Relaxed structures from a DFT study of interstitial H near the interface of amorphous HfO2 on amorphous InGa3Zn2O8

They can include metastable forms and reference structures, such as a clean host or a free molecule. Learned potentials proposed many of the starting structures, and made any amorphous part.

A periodic cell (Ga30HHf40In10O160Zn20, charge +1), relaxed in r2SCAN:
261
Lattice="11 0 0 0 11 0 0 0 25.96" pbc="T T T"
O 6.256 8.419 0.008
Ga 0.873 4.849 0.176
O 0.637 1.341 0.384
Ga 1.817 9.376 0.548
O 4.296 0.001 0.67
O 4.521 5.754 0.751
O 10.286 5.845 0.944
O 0.48 8.125 0.856
O 3.446 8.467 0.923
Zn 4.788 1.9 0.976
In 9.753 2.45 1.087
O 7.709 9.974 1.302
Zn 7.3 0.861 1.708
O 1.839 5.528 1.664
O 7.183 5.86 1.702
Zn 7.075 7.976 1.751
In 9.807 9.82 1.781
O 1.083 10.392 1.948
Ga 1.43 1.31 2.119
Zn 5.703 4.583 2.058
Ga 4.513 9.784 2.095
O 3.18 2.044 2.18
O 6.221 2.633 2.167
Ga 0.53 6.794 2.256
O 9.011 7.784 2.302
O 0.614 3.053 2.367
O 9.36 0.862 2.454
Ga 8.902 5.63 2.505
In 3.488 6.774 2.458
O 8.93 3.743 2.565
Zn 2.638 3.859 2.689
O 5.256 8.092 2.877
O 5.802 0.056 2.987
O 1.735 7.862 3.164
O 4.246 4.906 3.391
O 3.379 10.184 3.506
Zn 7.554 2.915 3.625
O 10.596 5.837 3.556
Zn 4.104 1.042 3.69
Ga 1.539 9.677 3.719
Ga 0.157 4.093 3.852
O 10.312 9.648 3.959
O 1.188 0.767 4.07
O 8.19 6.068 4.297
In 9.09 7.96 4.428
In 10.092 0.798 4.474
Ga 6.764 10.653 4.477
O 1.886 4.279 4.565
Ga 5.458 7.885 4.726
O 7.127 8.892 4.776
O 8.025 1 4.921
O 3.496 6.909 4.89
O 10.253 2.959 4.992
O 6.678 3.59 5.164
Ga 3.449 5.056 5.162
O 3.727 2.014 5.254
Ga 7.257 5.24 5.595
O 1.603 9.331 5.589
O 5.913 6.456 5.767
O 5.875 0.264 5.978
In 1.951 1.251 5.983
Ga 2.746 8.044 6.109
Zn 5.075 2.968 6.174
O 4.549 8.731 6.336
O 9.718 7.926 6.434
O 10.788 0.357 6.558
Ga 7.429 1.194 6.724
Ga 10.522 3.341 6.747
Zn -0.001 9.368 6.668
O 4.049 4.572 6.872
H 7.616 8.3 6.923
O 10.78 5.119 7.111
Ga 4.74 10.416 7.112
O 1.119 2.634 7.307
O 8.049 5.296 7.323
O 3.025 0.03 7.384
Zn 5.465 7.229 7.431
Ga 9.495 6.444 7.468
O 6.319 2.393 7.579
O 9.125 2.4 7.569
O 2.102 7.391 7.708
O 7.236 8.087 7.792
O 8.274 10.867 7.776
Ga 9.901 0.698 8.192
Zn 1.143 5.737 8.218
O 0.422 9.776 8.633
In 7.706 3.638 8.681
O 5.715 10.54 8.66
Ga 4.191 4.633 8.814
Ga 7.391 9.597 8.878
Ga 2.2 10.332 8.884
Zn 1.778 2.597 9.039
O 4.559 6.669 8.972
Zn 5.451 1.573 9.208
O 3.776 2.832 9.163
O 10.271 6.832 9.153
Ga 2.845 7.405 9.486
O 6.001 4.617 9.584
O 2.432 5.432 9.626
O 3.468 9.189 9.582
O 1.953 0.751 9.982
O 9.911 0.993 10.027
Ga 10.725 8.667 9.975
O 8.935 9.301 10.044
O 7.191 2.052 10.068
In 6.223 6.578 10.349
O 8.87 4.138 10.444
O 6.409 8.793 10.395
Ga 9.573 5.842 10.627
O 1.338 7.816 10.604
O 1.113 3.135 10.745
Ga 4.87 9.921 10.68
O 4.883 0.742 10.87
Ga 8.31 0.933 11.012
O 8.147 6.86 11.027
Zn 0.482 0.414 11.141
In 3.301 1.967 11.253
Ga 1.828 4.766 11.455
Zn 7.183 3.439 11.551
Ga 7.963 8.785 11.624
O 3.536 3.995 11.705
O 10.964 5.326 11.686
O 0.044 9.569 11.832
In 10.249 3.141 12.03
O 4.982 6.685 11.975
O 7.702 10.639 12.161
O 4.572 9.393 12.396
O 8.305 2.085 12.507
Ga 1.119 8.019 12.498
Ga 4.674 5.035 12.607
O 10.918 1.265 12.789
O 2.1 6.29 12.83
O 2.726 0.877 12.921
O 6.24 4.162 12.969
Zn 5.713 8.091 13.242
O 1.25 3.687 13.313
O 7.622 8.162 13.298
O 10.582 7.393 13.416
Zn 10.341 10.388 13.453
Zn 3.45 10.194 13.631
O 9.682 4.192 13.813
Hf 0.235 5.505 13.885
O 2.102 8.607 14.041
Hf 7.374 0.794 14.079
Hf 1.487 1.887 14.11
O 4.294 5.205 14.446
Zn 8.912 7.422 14.54
O 5.679 2.016 14.691
Hf 3.174 6.914 14.723
O 8.898 10.668 14.71
O 4.912 7.934 14.985
O 0.538 10.846 15.037
Hf 5.792 4.006 15.058
O 8.39 2.12 15.336
O 6.106 10.599 15.255
O 1.654 5.654 15.373
O 2.942 2.369 15.498
O 3.3 10.538 15.53
O 7.37 5.056 15.603
O 10.076 5.929 15.627
O 0.262 2.273 15.71
Hf 9.173 4.042 15.835
Hf 9.894 0.848 16.095
Hf 4.572 0.974 16.112
O 7.946 7.896 16.14
Hf 1.547 9.472 16.155
Hf 6.156 8.862 16.443
O 2.683 7.675 16.598
O 10.985 8.109 16.69
O 5.415 3.944 17.025
Hf 1.798 2.997 17.146
O 10.966 4.133 17.097
Hf 0.692 6.216 17.094
O 10.128 10.383 17.477
O 5.932 1.204 17.596
O 5.477 7.184 17.557
O 8.445 4.269 17.733
Hf 9.133 8.494 17.734
Hf 6.859 5.624 17.803
O 9.496 1.838 17.869
O 3.485 1.888 17.888
O 4.929 9.716 17.923
O 7.492 9.705 17.892
O 2.133 10.099 17.89
O 2.195 4.822 18.018
Hf 3.679 8.077 18.436
O 1.023 1.768 18.53
O 8.243 6.851 18.677
Hf 5.267 2.843 18.794
Hf 10.049 3.651 18.923
O 10.754 5.772 18.923
O 1.653 7.511 18.981
Hf 10.07 0.419 19.235
Hf 6.406 10.948 19.21
Hf 2.674 0.501 19.312
O 6.086 4.764 19.422
O 10.136 8.45 19.536
O 3.837 6.46 19.675
O 6.912 2.097 19.783
Hf 1.782 5.618 19.926
O 4.626 0.936 19.983
O 3.248 9.425 20.085
O 8.36 10.812 20.108
O 0.77 10.798 20.18
O 0.737 3.891 20.322
O 8.863 4.539 20.295
O 9.861 2.079 20.446
O 4.186 3.449 20.431
Hf 9.463 6.518 20.454
Hf 0.967 8.778 20.509
O 6.131 9.752 20.913
O 2.366 1.603 21.119
Hf 4.744 5.331 21.177
Hf 7.59 3.266 21.273
O 0.408 6.799 21.274
O 8.045 7.697 21.315
Hf 0.558 2.272 21.521
O 2.66 5.596 21.75
Hf 8.09 9.642 21.796
Hf 4.368 9.053 21.861
O 10.261 9.466 21.927
Hf 4.21 2.014 21.992
O 6.639 4.917 21.986
O 5.285 7.188 22.018
O 2.281 8.448 22.146
O 6.223 2.149 22.5
O 9.137 5.754 22.511
O 4.237 10.97 22.521
O 8.706 2.805 22.908
O 4.243 3.976 22.899
Hf 7.229 6.697 22.954
O 0.496 3.466 23.115
Hf 1.632 6.773 23.075
O 0.433 0.932 23.227
O 7.147 8.74 23.465
O 8.662 10.769 23.48
Hf 10.655 10.154 23.728
Hf 9.685 4.353 23.828
O 3.182 1.724 24.016
O 0.343 8.217 23.98
O 4.26 8.929 24.015
Hf 7.113 2.223 24.397
O 3.092 6.357 24.418
O 0.303 5.795 24.505
O 5.782 5.973 24.47
Hf 3.94 10.872 24.556
O 6.081 0.332 24.696
Hf 1.282 2.17 24.662
Hf 4.142 4.485 24.777
O 8.425 6.711 24.768
O 8.036 3.979 25.004
O 1.936 10.322 24.958
Hf 7.491 9.955 25.13
O 5.439 3.024 25.411
Hf 10.187 7.363 25.391
Hf 4.62 7.463 25.353
O 10.677 3.499 25.512
O 2.334 3.82 25.475
O 9.602 9.44 25.491
Zn 7.216 5.511 25.794
O 8.214 1.336 25.894

A periodic cell (Ga30HHf40In10O160Zn20, net moment 1 μB), relaxed in r2SCAN:
261
Lattice="11 0 0 0 11 0 0 0 25.96" pbc="T T T"
Ga 0.815 4.895 0.153
O 0.572 1.32 0.331
Ga 1.802 9.361 0.546
O 4.288 -0.001 0.655
O 4.5 5.781 0.705
O 0.518 8.067 0.84
O 10.226 5.861 0.941
O 3.446 8.475 0.938
Zn 4.76 1.901 0.99
In 9.684 2.483 1.077
O 7.647 10.027 1.302
O 1.796 5.57 1.621
Zn 7.267 0.906 1.722
O 7.14 5.876 1.677
Zn 7.025 8.027 1.793
In 9.739 9.863 1.802
O 0.998 10.373 1.915
Zn 5.697 4.567 2.002
Ga 1.352 1.285 2.083
O 3.1 2.029 2.114
Ga 4.485 9.802 2.119
O 6.245 2.643 2.153
O 0.508 3.03 2.288
Ga 0.507 6.805 2.286
O 8.967 7.836 2.304
O 9.31 0.901 2.467
Zn 2.48 3.849 2.492
Ga 8.831 5.706 2.511
In 3.5 6.789 2.456
O 8.941 3.797 2.661
O 5.261 8.111 2.921
O 5.722 0.103 2.983
O 4.156 4.798 3.202
O 1.721 7.859 3.22
O 3.285 10.236 3.452
O 10.502 5.887 3.559
Zn 4.009 1.081 3.683
Zn 7.497 2.965 3.701
Ga 1.456 9.709 3.71
Ga 10.944 4.067 3.756
O 1.137 0.789 4.045
O 10.292 9.683 3.967
O 8.029 6.172 4.269
O 1.713 4.273 4.373
In 10.045 0.827 4.507
In 9.073 7.99 4.476
Ga 6.714 10.718 4.455
O 7.157 8.98 4.736
O 3.61 6.775 4.805
Ga 5.565 7.911 4.809
O 7.966 1.08 4.928
Ga 3.332 4.876 4.887
O 10.196 2.965 5.031
O 6.517 3.76 5.142
O 3.655 2.14 5.204
O 1.57 9.329 5.576
Ga 7.286 5.309 5.677
O 5.801 0.319 5.949
Ga 2.743 8.016 5.88
In 1.93 1.257 5.985
O 6.072 6.653 6.101
O 4.466 8.795 6.105
Zn 5.019 2.988 6.224
O 9.806 7.884 6.424
O 10.834 0.404 6.592
Ga 7.361 1.133 6.749
O 3.728 4.601 6.684
Zn 10.974 9.392 6.67
Ga 10.527 3.396 6.772
O 0.003 5.13 7.117
Ga 4.711 10.338 7.052
Zn 4.538 6.345 7.193
O 1.235 2.789 7.292
O 8.278 5.186 7.277
O 3.032 0.048 7.385
H 6.922 7.497 7.407
Ga 9.711 6.413 7.5
O 2.475 7.087 7.491
O 6.322 2.426 7.572
O 9.194 2.406 7.627
Zn 1.878 5.07 7.59
O 8.288 10.827 7.755
Ga 9.886 0.708 8.218
O 7.32 7.724 8.274
O 0.463 9.682 8.607
O 5.749 10.451 8.55
In 7.763 3.614 8.699
Ga 7.404 9.507 8.854
Ga 2.227 10.254 8.857
Zn 1.789 2.499 9.054
O 4.537 6.419 9.123
Zn 5.501 1.453 9.182
O 3.842 2.784 9.209
O 10.201 6.89 9.22
Ga 2.746 7.252 9.425
O 3.481 9.046 9.485
O 2.343 5.329 9.628
Ga 4.249 4.541 9.671
O 6.19 4.561 9.898
O 1.97 0.663 9.979
O 7.216 1.977 10.033
Ga 10.695 8.627 9.953
O 9.944 1.01 10.063
In 6.413 6.726 10.113
O 8.944 9.368 10.086
O 8.949 4.122 10.45
O 6.442 8.898 10.497
O 1.333 7.816 10.593
Ga 9.608 5.854 10.655
Ga 4.799 9.806 10.685
O 4.855 0.628 10.816
O 1.285 3.027 10.834
Ga 8.317 0.906 11.025
Zn 0.492 0.377 11.151
In 3.317 1.909 11.241
O 8.216 6.881 11.172
Zn 7.195 3.492 11.508
O 3.735 4.128 11.533
Ga 1.846 4.759 11.472
O 10.991 5.245 11.707
Ga 8.002 8.809 11.685
O 5.23 6.706 11.876
O 0.064 9.573 11.874
In 10.255 3.104 11.996
O 7.754 10.667 12.251
O 4.416 9.277 12.385
O 8.32 2.112 12.492
Ga 1.139 8.032 12.487
Ga 4.863 5.132 12.593
O 0.016 1.294 12.824
O 2.137 6.326 12.814
O 2.869 0.94 12.998
O 6.282 4.085 13.045
Zn 5.728 8.092 13.205
O 1.448 3.76 13.309
O 10.599 7.365 13.391
O 7.629 8.252 13.384
Zn 10.369 10.404 13.48
Zn 3.462 10.186 13.672
O 9.813 4.107 13.852
Hf 0.273 5.504 13.878
Hf 7.423 0.815 14.098
Hf 1.584 1.97 14.104
O 2.079 8.607 14.083
O 4.298 5.238 14.382
Zn 8.937 7.45 14.54
O 5.728 2.011 14.741
Hf 3.179 6.937 14.718
O 8.927 10.687 14.756
O 4.924 7.945 14.973
Hf 5.729 3.997 15.081
O 0.533 10.797 15.06
O 8.469 2.141 15.346
O 6.122 10.603 15.262
O 1.671 5.669 15.376
O 3.054 2.445 15.514
O 7.324 5.055 15.607
O 10.068 5.953 15.603
O 3.298 10.554 15.553
O 0.426 2.205 15.758
Hf 9.132 4.092 15.82
Hf 9.956 0.861 16.109
Hf 4.599 0.965 16.132
O 7.955 7.888 16.162
Hf 1.551 9.463 16.17
Hf 6.171 8.864 16.431
O 2.699 7.677 16.612
O 10.984 8.108 16.709
O 5.398 3.973 17.066
O 10.956 4.128 17.062
Hf 0.681 6.21 17.084
Hf 1.836 3.002 17.16
O 10.129 10.393 17.499
O 5.952 1.222 17.616
O 5.479 7.196 17.564
O 8.44 4.282 17.736
Hf 9.132 8.506 17.746
Hf 6.845 5.63 17.819
O 9.523 1.847 17.881
O 3.494 1.879 17.9
O 4.936 9.733 17.914
O 7.491 9.711 17.902
O 2.14 10.102 17.91
O 2.181 4.841 18.019
Hf 3.682 8.095 18.439
O 1.043 1.795 18.564
O 8.234 6.861 18.69
Hf 5.269 2.85 18.816
Hf 10.056 3.661 18.909
O 10.748 5.784 18.91
O 1.654 7.533 18.996
Hf 6.408 10.956 19.218
Hf 10.07 0.431 19.252
Hf 2.672 0.512 19.325
O 6.096 4.767 19.451
O 10.131 8.463 19.549
O 3.833 6.46 19.668
O 6.915 2.107 19.797
Hf 1.777 5.642 19.927
O 4.626 0.952 19.995
O 3.259 9.437 20.096
O 8.357 10.826 20.116
O 0.77 10.809 20.189
O 0.73 3.919 20.323
O 8.864 4.545 20.282
O 4.172 3.467 20.436
Hf 9.454 6.528 20.45
O 9.859 2.095 20.455
Hf 0.961 8.794 20.515
O 6.13 9.776 20.93
O 2.358 1.623 21.129
Hf 4.727 5.348 21.19
Hf 7.581 3.298 21.271
O 0.397 6.815 21.274
O 8.046 7.724 21.313
Hf 0.551 2.303 21.523
O 2.648 5.624 21.754
Hf 8.095 9.665 21.81
Hf 4.364 9.081 21.868
O 10.258 9.498 21.941
Hf 4.192 2.037 22.007
O 6.622 4.938 21.995
O 5.276 7.214 22.003
O 2.265 8.475 22.156
O 6.204 2.176 22.498
O 9.118 5.762 22.478
O 4.217 10.997 22.525
O 8.675 2.838 22.919
O 4.221 4 22.908
Hf 7.217 6.723 22.938
O 0.457 3.498 23.114
Hf 1.61 6.801 23.078
O 0.427 0.954 23.22
O 7.146 8.761 23.47
O 8.661 10.787 23.497
Hf 10.652 10.181 23.749
Hf 9.641 4.395 23.839
O 3.149 1.746 24.026
O 0.311 8.236 23.986
O 4.256 8.955 24.013
Hf 7.077 2.25 24.398
O 5.765 6 24.443
O 3.072 6.39 24.409
O 0.27 5.823 24.493
Hf 3.906 10.893 24.562
O 6.058 0.358 24.68
Hf 1.241 2.207 24.659
O 8.43 6.679 24.728
Hf 4.109 4.516 24.79
O 8.01 3.988 25.033
O 1.919 10.302 24.953
Hf 7.467 9.992 25.138
Hf 4.619 7.489 25.347
O 5.404 3.048 25.424
Hf 10.158 7.392 25.409
O 10.64 3.522 25.507
O 2.297 3.852 25.483
O 9.581 9.45 25.519
Zn 7.184 5.548 25.774
O 8.19 1.348 25.874
O 6.272 8.414 25.957

A periodic cell (Ga30HHf40In10O160Zn20, net moment 1 μB), relaxed in r2SCAN:
261
Lattice="11 0 0 0 11 0 0 0 25.96" pbc="T T T"
O 6.301 8.367 0.004
Ga 0.881 4.819 0.157
O 0.644 1.322 0.38
Ga 1.843 9.35 0.535
O 4.536 5.729 0.72
O 4.29 10.983 0.661
O 0.584 8.022 0.772
O 10.286 5.809 0.949
O 3.489 8.447 0.907
Zn 4.785 1.883 0.985
In 9.757 2.417 1.082
O 7.694 9.959 1.321
O 1.851 5.473 1.643
Zn 7.3 0.854 1.702
O 7.172 5.835 1.682
Zn 7.093 7.948 1.775
In 9.79 9.813 1.81
O 1.076 10.347 1.924
Ga 1.417 1.28 2.128
O 6.25 2.602 2.14
Zn 5.716 4.545 2.095
Ga 4.51 9.764 2.089
O 3.173 2.018 2.178
Ga 0.564 6.755 2.207
O 9.044 7.767 2.273
O 0.604 3.035 2.379
In 3.497 6.739 2.399
O 9.358 0.846 2.477
Ga 8.891 5.589 2.452
O 8.951 3.717 2.559
Zn 2.627 3.826 2.702
O 5.287 8.09 2.901
O 5.78 0.03 2.982
O 1.756 7.823 3.13
O 4.235 4.914 3.381
O 3.364 10.135 3.496
Zn 7.592 2.858 3.634
O 10.618 5.865 3.564
Zn 4.032 0.995 3.713
Ga 1.517 9.636 3.724
Ga 0.134 4.072 3.871
O 10.38 9.589 3.937
O 1.194 0.754 4.059
O 8.193 6.029 4.235
In 9.428 7.717 4.402
In 10.106 0.783 4.508
Ga 6.742 10.72 4.471
O 1.873 4.278 4.55
Ga 5.259 7.813 4.737
O 7.175 8.914 4.837
O 8.03 1.007 4.936
O 3.467 6.898 4.925
O 10.221 2.978 5.029
O 6.598 3.586 5.067
Ga 3.438 5.028 5.17
O 3.701 1.994 5.262
Ga 7.237 5.204 5.531
O 1.588 9.275 5.587
O 5.958 6.487 5.737
H 7.441 8.874 5.775
O 5.892 0.223 6.006
In 1.91 1.284 6.022
Zn 5.079 2.931 6.168
Ga 2.73 8.024 6.187
O 9.699 7.934 6.442
O 4.555 8.695 6.371
O 10.819 0.345 6.554
Zn 0.001 9.343 6.705
Ga 7.476 1.142 6.786
Ga 10.432 3.424 6.801
O 4.08 4.551 6.846
Ga 4.729 10.393 7.139
O 1.057 2.702 7.307
O 7.927 5.205 7.27
O 10.528 5.188 7.253
O 3.011 0.015 7.388
Zn 5.645 7.206 7.454
O 6.307 2.343 7.572
O 9.086 2.325 7.575
Ga 9.102 6.638 7.628
O 2.004 7.439 7.755
O 8.317 10.753 7.772
Ga 9.931 0.635 8.224
O 7.41 7.7 8.184
Zn 0.907 5.87 8.305
O 5.769 10.426 8.64
In 7.683 3.625 8.681
O 0.369 9.839 8.671
Ga 4.186 4.662 8.794
O 4.529 6.655 8.912
Ga 7.437 9.441 8.881
Ga 2.183 10.345 8.904
Zn 1.744 2.661 9.028
O 3.753 2.862 9.148
Zn 5.45 1.549 9.184
O 10.19 6.914 9.216
Ga 2.835 7.396 9.483
O 5.996 4.623 9.607
O 2.353 5.464 9.615
O 3.452 9.188 9.582
O 1.934 0.784 9.976
Ga 10.706 8.704 10.031
O 9.898 1.022 10.058
O 7.17 2.049 10.078
O 8.931 9.348 10.148
In 6.3 6.638 10.229
O 8.855 4.168 10.453
O 6.411 8.827 10.492
O 1.326 7.851 10.619
Ga 9.546 5.88 10.684
Ga 4.857 9.903 10.683
O 4.84 0.725 10.805
O 1.116 3.145 10.771
Ga 8.287 0.928 11.02
Zn 0.48 0.462 11.16
In 3.299 2.002 11.213
O 8.137 6.869 11.189
Ga 1.831 4.806 11.426
Zn 7.186 3.468 11.537
O 3.533 4.031 11.691
O 10.967 5.338 11.696
Ga 7.94 8.808 11.703
O 5.046 6.701 11.895
O 0.076 9.621 11.87
In 10.241 3.15 12.011
O 7.671 10.68 12.223
O 4.508 9.387 12.399
O 8.313 2.107 12.508
Ga 4.713 5.071 12.541
Ga 1.127 8.057 12.508
O 10.951 1.306 12.836
O 2.102 6.337 12.832
O 2.78 0.942 12.93
O 6.232 4.147 12.975
Zn 5.677 8.079 13.207
O 1.283 3.74 13.336
O 10.579 7.423 13.416
O 7.581 8.243 13.395
Zn 10.352 10.416 13.475
Zn 3.442 10.235 13.64
O 9.701 4.201 13.812
Hf 0.238 5.532 13.874
Hf 7.397 0.812 14.086
Hf 1.539 1.957 14.1
O 2.099 8.632 14.072
O 4.288 5.243 14.39
Zn 8.913 7.457 14.543
O 5.71 2.031 14.697
Hf 3.17 6.929 14.712
O 8.904 10.679 14.741
Hf 5.743 4.024 15.038
O 4.907 7.951 14.982
O 0.517 10.801 15.059
O 8.449 2.142 15.34
O 6.108 10.62 15.272
O 1.652 5.675 15.369
O 3.012 2.442 15.5
O 3.293 10.582 15.539
O 7.33 5.073 15.592
O 10.066 5.959 15.62
O 0.376 2.207 15.759
Hf 9.133 4.088 15.808
Hf 9.925 0.853 16.107
Hf 4.59 0.997 16.109
O 7.941 7.884 16.166
Hf 1.557 9.47 16.153
Hf 6.159 8.869 16.427
O 2.688 7.674 16.606
O 10.985 8.118 16.705
O 5.405 3.942 17.021
O 10.955 4.128 17.06
Hf 0.683 6.219 17.081
Hf 1.819 2.996 17.15
O 10.113 10.389 17.503
O 5.94 1.206 17.608
O 5.47 7.188 17.551
O 8.434 4.274 17.719
Hf 9.131 8.499 17.741
Hf 6.849 5.635 17.792
O 9.506 1.837 17.886
O 3.488 1.88 17.892
O 4.937 9.712 17.933
O 7.489 9.708 17.899
O 2.142 10.098 17.899
O 2.185 4.829 18.014
Hf 3.68 8.082 18.43
O 1.033 1.787 18.564
O 8.237 6.85 18.68
Hf 5.275 2.847 18.791
Hf 10.049 3.649 18.896
O 10.751 5.768 18.907
O 1.651 7.515 18.985
Hf 6.402 10.94 19.213
Hf 10.065 0.421 19.254
Hf 2.667 0.503 19.315
O 6.065 4.779 19.408
O 10.135 8.441 19.542
O 3.834 6.465 19.678
O 6.914 2.097 19.787
Hf 1.781 5.622 19.919
O 4.625 0.93 19.99
O 3.247 9.42 20.093
O 8.355 10.809 20.122
O 0.769 10.793 20.183
O 0.724 3.903 20.322
O 8.849 4.529 20.259
O 4.182 3.441 20.421
Hf 9.466 6.501 20.437
O 9.844 2.088 20.464
Hf 0.969 8.773 20.509
O 6.137 9.74 20.928
O 2.361 1.606 21.131
Hf 4.749 5.32 21.164
Hf 7.625 3.241 21.276
O 0.411 6.792 21.267
O 8.053 7.684 21.309
Hf 0.554 2.291 21.521
O 2.661 5.582 21.744
Hf 8.096 9.626 21.803
Hf 4.368 9.038 21.853
O 10.259 9.473 21.923
Hf 4.216 2.001 21.981
O 6.647 4.891 21.968
O 5.298 7.174 22.013
O 2.282 8.435 22.154
O 6.234 2.126 22.496
O 9.147 5.712 22.464
O 4.232 10.955 22.512
O 8.709 2.8 22.934
O 4.252 3.961 22.887
Hf 7.248 6.665 22.932
O 0.481 3.465 23.122
Hf 1.633 6.754 23.068
O 0.429 0.92 23.221
O 7.204 8.694 23.491
O 8.666 10.754 23.492
Hf 10.656 10.142 23.73
Hf 9.66 4.37 23.863
O 0.305 8.189 23.946
O 3.178 1.706 24.007
O 4.286 8.918 24.007
Hf 7.118 2.184 24.393
O 5.797 5.945 24.443
O 3.106 6.347 24.403
O 0.315 5.778 24.507
Hf 3.938 10.86 24.547
O 6.079 0.298 24.685
Hf 1.276 2.154 24.652
O 8.477 6.559 24.729
Hf 4.149 4.461 24.767
O 1.938 10.287 24.936
O 8.037 3.914 25.053
Hf 7.5 9.943 25.148
Hf 4.651 7.444 25.325
O 5.435 2.99 25.392
Hf 10.189 7.348 25.388
O 10.679 3.475 25.511
O 2.34 3.799 25.451
O 9.608 9.403 25.51
Zn 7.187 5.461 25.785
O 8.228 1.268 25.876
